Relaxed structures from a DFT study of SiH2Br adsorbed on Mo(111)

They can include metastable forms and reference structures, such as a clean host or a free molecule. Learned potentials proposed many of the starting structures, and made any amorphous part.

A slab (BrH2Mo84Si), relaxed in rev-vdW-DF2 with the first 42 atoms held:
88
Lattice="11.7814 0 0 -5.8907 10.203 0 0 0 25" pbc="T T F"
Mo 9.257 0.486 6
Mo 1.683 1.943 6
Mo 5.891 3.401 6
Mo -1.683 4.859 6
Mo 2.525 6.316 6
Mo 6.732 7.774 6
Mo -0.841 9.231 6
Mo 6.732 0.972 6.909
Mo -0.841 2.429 6.909
Mo 3.366 3.887 6.909
Mo 7.574 5.344 6.909
Mo 0 6.802 6.909
Mo 4.208 8.26 6.909
Mo -3.366 9.717 6.909
Mo 0 0 7.818
Mo 4.208 1.458 7.818
Mo 8.415 2.915 7.818
Mo 0.842 4.373 7.818
Mo 5.049 5.83 7.818
Mo -2.525 7.288 7.818
Mo 1.683 8.745 7.818
Mo 9.257 0.486 8.727
Mo 1.683 1.943 8.727
Mo 5.891 3.401 8.727
Mo -1.683 4.859 8.727
Mo 2.525 6.316 8.727
Mo 6.732 7.774 8.727
Mo -0.841 9.231 8.727
Mo 6.732 0.972 9.636
Mo -0.841 2.429 9.636
Mo 3.366 3.887 9.636
Mo 7.574 5.344 9.636
Mo 0 6.802 9.636
Mo 4.208 8.26 9.636
Mo -3.366 9.717 9.636
Mo 0 0 10.545
Mo 4.208 1.458 10.545
Mo 8.415 2.915 10.545
Mo 0.842 4.373 10.545
Mo 5.049 5.83 10.545
Mo -2.525 7.288 10.545
Mo 1.683 8.745 10.545
Mo 9.255 0.487 11.44
Mo 1.685 1.946 11.468
Mo 5.889 3.402 11.469
Mo -1.682 4.861 11.469
Mo 2.526 6.314 11.472
Mo 6.735 7.772 11.473
Mo -0.846 9.233 11.469
Mo 6.735 0.968 12.388
Mo -0.847 2.427 12.398
Mo 3.362 3.886 12.395
Mo 7.573 5.352 12.36
Mo 0 6.794 12.392
Mo 4.209 8.248 12.408
Mo -3.364 9.715 12.397
Mo 11.775 0 13.279
Mo 4.207 1.449 13.307
Mo 8.407 2.93 13.292
Mo 0.834 4.358 13.31
Mo 5.055 5.837 13.315
Mo -2.528 7.285 13.306
Mo 1.676 8.743 13.273
Mo 9.26 0.476 14.12
Mo 5.888 3.401 14.201
Mo 1.67 1.919 14.269
Mo -1.704 4.849 14.253
Mo 2.518 6.319 14.273
Mo 6.729 7.784 14.266
Mo -0.825 9.215 14.273
Mo 3.375 3.89 15.02
Mo 7.576 5.38 15.035
Mo -0.008 6.783 15.022
Mo -3.369 9.711 15.031
Mo 6.718 0.986 15.053
Mo -0.858 2.438 15.062
Mo 4.202 8.226 15.068
Mo 4.189 1.451 15.759
Mo 8.38 2.87 15.819
Mo 0.835 4.373 15.761
Mo 5.029 5.784 15.805
Mo -2.482 7.336 15.769
Mo 1.698 8.742 15.816
Mo 5.853 10.197 15.818
Si 9.201 0.555 16.621
H 10.603 0.077 17.376
H 2.523 9.503 17.381
Br 7.12 4.75 17.536

A slab (BrH2Mo84Si), relaxed in rev-vdW-DF2 with the first 42 atoms held:
88
Lattice="11.7814 0 0 -5.8907 10.203 0 0 0 25" pbc="T T F"
Mo 9.257 0.486 6
Mo 1.683 1.943 6
Mo 5.891 3.401 6
Mo -1.683 4.859 6
Mo 2.525 6.316 6
Mo 6.732 7.774 6
Mo -0.841 9.231 6
Mo 6.732 0.972 6.909
Mo -0.841 2.429 6.909
Mo 3.366 3.887 6.909
Mo 7.574 5.344 6.909
Mo 0 6.802 6.909
Mo 4.208 8.26 6.909
Mo -3.366 9.717 6.909
Mo 0 0 7.818
Mo 4.208 1.458 7.818
Mo 8.415 2.915 7.818
Mo 0.842 4.373 7.818
Mo 5.049 5.83 7.818
Mo -2.525 7.288 7.818
Mo 1.683 8.745 7.818
Mo 9.257 0.486 8.727
Mo 1.683 1.943 8.727
Mo 5.891 3.401 8.727
Mo -1.683 4.859 8.727
Mo 2.525 6.316 8.727
Mo 6.732 7.774 8.727
Mo -0.841 9.231 8.727
Mo 6.732 0.972 9.636
Mo -0.841 2.429 9.636
Mo 3.366 3.887 9.636
Mo 7.574 5.344 9.636
Mo 0 6.802 9.636
Mo 4.208 8.26 9.636
Mo -3.366 9.717 9.636
Mo 0 0 10.545
Mo 4.208 1.458 10.545
Mo 8.415 2.915 10.545
Mo 0.842 4.373 10.545
Mo 5.049 5.83 10.545
Mo -2.525 7.288 10.545
Mo 1.683 8.745 10.545
Mo 9.258 0.485 11.467
Mo 1.683 1.94 11.47
Mo 5.881 3.402 11.463
Mo -1.678 4.86 11.464
Mo 2.522 6.318 11.468
Mo 6.728 7.775 11.472
Mo -0.839 9.232 11.467
Mo 7.57 5.336 12.319
Mo 6.739 0.973 12.397
Mo -0.849 2.427 12.402
Mo 3.362 3.885 12.402
Mo -0.005 6.805 12.395
Mo 4.206 8.253 12.404
Mo -3.363 9.704 12.401
Mo -0.002 0.003 13.3
Mo 4.204 1.45 13.296
Mo 8.402 2.93 13.257
Mo 0.836 4.372 13.296
Mo 5.051 5.827 13.3
Mo -2.544 7.266 13.292
Mo 1.679 8.75 13.297
Mo 5.889 3.373 14.245
Mo -1.693 4.858 14.233
Mo 9.241 0.509 14.278
Mo 1.681 1.939 14.287
Mo 2.523 6.315 14.29
Mo 6.735 7.779 14.264
Mo -0.859 9.222 14.28
Mo 6.752 0.998 15.034
Mo -0.878 2.442 15.027
Mo 3.369 3.886 15.027
Mo 7.555 5.315 15.004
Mo -0.02 6.8 15.029
Mo 4.209 8.261 15.025
Mo -3.361 9.694 15.041
Mo 11.77 0.001 15.742
Mo 4.206 1.443 15.743
Mo 0.842 4.369 15.743
Mo 1.669 8.75 15.742
Mo 5.039 5.82 15.763
Mo 8.414 2.926 15.861
Mo -2.437 7.352 15.85
Si 7.816 5.685 17.379
H -2.764 6.719 17.686
Br 8.858 3.658 18.381
H 6.979 5.979 18.592
